Relaxed structures from a DFT study of a neutral Zn atom on Ga's site in clean GaN(0001)-2×2 with Ga adatoms

They can include metastable forms and reference structures, such as a clean host or a free molecule. Learned potentials proposed many of the starting structures, and made any amorphous part.

A slab (B3F9Ga62H9N60Zn, net moment 1 μB), relaxed in r2SCAN+rVV10 with the first 45 atoms held:
144
Lattice="11.0051 0 0 -5.5026 9.5307 0 0 0 27.5" pbc="T T F"
F 0.544 0.077 6
F 2.546 1.078 6
F 7.915 2.021 6
F 6.047 3.254 6
F 8.049 4.255 6
F 2.412 5.198 6
F 0.545 6.431 6
F 2.546 7.432 6
F -3.091 8.375 6
B 1.834 0 6.457
B 7.337 3.177 6.457
B 1.834 6.354 6.457
H 7.337 0 6.987
H -0.917 1.588 6.987
H 4.586 1.588 6.987
H 1.834 3.177 6.987
H -0.917 4.765 6.987
H 4.585 4.765 6.987
H -3.668 6.354 6.987
H -0.917 7.942 6.987
H 4.585 7.942 6.987
N 1.834 0 7.997
N 7.337 0 7.997
N -0.917 1.588 7.997
N 4.586 1.588 7.997
N 1.834 3.177 7.997
N 7.337 3.177 7.997
N -0.917 4.765 7.997
N 4.585 4.765 7.997
N -3.668 6.354 7.997
N 1.834 6.354 7.997
N -0.917 7.942 7.997
N 4.585 7.942 7.997
Ga 3.668 0 8.635
Ga 9.171 0 8.635
Ga 0.917 1.588 8.635
Ga 6.42 1.588 8.635
Ga -1.834 3.177 8.635
Ga 3.668 3.177 8.635
Ga 0.917 4.765 8.635
Ga 6.42 4.765 8.635
Ga -1.834 6.354 8.635
Ga 3.668 6.354 8.635
Ga -4.585 7.942 8.635
Ga 0.917 7.942 8.635
N 3.678 0.001 10.577
N 0.913 1.595 10.575
N 6.419 1.583 10.583
N -1.829 3.179 10.577
N 3.671 3.177 10.57
N 0.914 4.761 10.577
N 6.416 4.771 10.577
N -1.835 6.356 10.572
N 3.674 6.351 10.582
N 0.914 7.948 10.577
N 6.415 7.935 10.575
N 3.666 9.529 10.568
Ga 1.831 0.005 11.226
Ga -0.911 1.59 11.243
Ga 4.585 1.588 11.225
Ga 1.83 3.172 11.245
Ga 7.338 3.179 11.211
Ga -0.915 4.763 11.222
Ga 4.587 4.764 11.227
Ga 1.831 6.354 11.21
Ga 7.333 6.354 11.225
Ga -0.914 7.946 11.226
Ga 4.586 7.943 11.222
Ga 1.834 9.528 11.228
N -3.644 9.487 13.148
N 4.586 1.59 13.176
N 10.036 1.587 13.159
N 1.862 3.221 13.163
N 7.324 3.186 13.168
N -0.917 4.767 13.168
N 4.599 4.771 13.177
N 7.337 6.34 13.171
N 1.832 6.37 13.166
N -0.902 7.934 13.174
N 4.583 7.944 13.168
N 1.822 9.522 13.178
Ga 9.174 0.014 13.789
Zn 0.916 1.586 13.85
Ga 6.422 1.59 13.789
Ga 3.655 3.183 13.789
Ga 9.175 3.164 13.782
Ga 0.928 4.759 13.783
Ga 6.423 4.768 13.813
Ga -1.834 6.353 13.79
Ga 3.665 6.357 13.786
Ga 0.918 7.94 13.82
Ga -4.576 7.954 13.781
Ga -1.852 9.522 13.778
N 9.162 0.002 15.746
N 9.166 3.178 15.738
N 0.922 4.771 15.741
N -1.834 6.355 15.74
N 3.666 6.354 15.739
N 6.42 7.939 15.735
N -1.837 9.517 15.738
N 6.422 1.59 15.756
N 3.671 3.183 15.757
N 6.424 4.773 15.803
N 0.919 7.94 15.813
N 0.912 1.59 15.965
Ga 4.573 1.574 16.338
Ga 7.356 0.018 16.385
Ga 10.041 1.59 16.398
Ga 1.843 3.212 16.384
Ga 7.359 3.165 16.372
Ga -0.914 4.763 16.373
Ga 4.564 4.779 16.372
Ga 1.853 6.323 16.395
Ga -3.649 6.391 16.386
Ga -0.948 7.936 16.386
Ga 4.587 7.947 16.374
Ga -3.656 9.493 16.388
N 4.571 1.567 18.268
N -0.909 4.758 18.258
N 4.579 7.948 18.258
N 7.339 0.029 18.4
N 10.029 1.59 18.396
N 1.867 3.215 18.415
N 7.356 3.175 18.376
N 4.575 4.782 18.375
N 1.853 6.325 18.379
N -3.645 6.394 18.372
N -0.943 7.934 18.373
N -3.651 9.484 18.389
Ga 0.906 1.582 18.564
Ga 6.437 4.795 18.674
Ga 0.917 7.929 18.672
Ga 6.398 1.622 18.967
Ga 3.707 3.176 18.969
Ga -1.804 3.202 19.146
Ga 0.889 4.775 19.146
Ga -1.819 6.323 19.124
Ga 3.674 6.391 19.139
Ga 6.384 7.94 19.13
Ga -1.853 9.496 19.118
Ga 3.689 9.51 19.147
Ga 4.556 1.51 20.79
Ga -0.925 4.783 20.799
Ga 4.59 7.935 20.8
